Relaxed structures from a DFT study of the gas-phase reaction Si(CH3)2(N(CH3)2)2 + Si(OH)(OSiH3)3 → Si(OH)(CH3)2(N(CH3)2) + Si(OSiH3)3(N(CH3)2); second reactant: a molecular model of a lone silanol, surface modeled: silica

They can include metastable forms and fragments. Learned potentials proposed many of the starting structures.

A free molecule (4 C, 13 H, 1 N, 1 O and 1 Si atoms, singlet), relaxed in ωB97X-D3(BJ):
20
pbc="F F F"
C -0.796 0.889 1.765
H -1.495 1.731 1.922
H 0.06 1.034 2.454
H -1.317 -0.035 2.06
N -0.38 0.812 0.376
C 0.294 2.009 -0.083
H -0.361 2.893 0.026
H 0.561 1.924 -1.146
H 1.224 2.217 0.485
Si -0.189 -0.744 -0.342
C 0.328 -0.532 -2.122
H 0.323 -1.518 -2.615
H 1.346 -0.121 -2.212
H -0.359 0.126 -2.677
C 1.01 -1.842 0.567
H 2.028 -1.42 0.535
H 1.042 -2.849 0.123
H 0.721 -1.95 1.624
O -1.634 -1.556 -0.221
H -2.406 -1.067 -0.519

The reactants' complex (6 C, 28 H, 2 N, 4 O and 5 Si atoms, singlet), relaxed in ωB97X-D3(BJ):
45
pbc="F F F"
C -0.717 1.956 0.487
H -1.477 2.761 0.491
H -0.18 1.988 -0.472
H 0.008 2.176 1.29
N -1.308 0.634 0.681
C -2.042 0.557 1.942
H -2.892 1.265 1.981
H -2.43 -0.46 2.095
H -1.37 0.789 2.786
Si -2.085 -0.057 -0.756
C -2.598 -1.789 -0.291
H -1.794 -2.326 0.235
H -3.485 -1.781 0.361
H -2.857 -2.357 -1.198
C -3.567 0.994 -1.194
H -3.308 2.053 -1.35
H -4.061 0.626 -2.107
H -4.303 0.955 -0.374
N -0.987 -0.091 -2.069
C -0.806 0.996 -3.008
H -0.87 0.634 -4.052
H 0.181 1.484 -2.888
H -1.58 1.765 -2.877
C -0.004 -1.149 -2.228
H -0.089 -1.618 -3.227
H 1.026 -0.766 -2.119
H -0.146 -1.933 -1.473
O 0.748 -1.041 1.136
H -0.016 -0.413 0.941
Si 2.256 -0.606 0.764
O 3.046 -1.888 0.161
Si 2.697 -3.491 0.087
H 2.382 -4.022 1.438
H 3.891 -4.187 -0.452
H 1.542 -3.738 -0.813
O 3.05 -0.078 2.091
Si 2.5 0.329 3.583
H 3.588 1.046 4.291
H 2.114 -0.879 4.355
H 1.318 1.228 3.474
O 2.294 0.603 -0.329
Si 2.943 2.109 -0.337
H 2.646 2.819 0.934
H 4.414 2.049 -0.529
H 2.327 2.856 -1.462
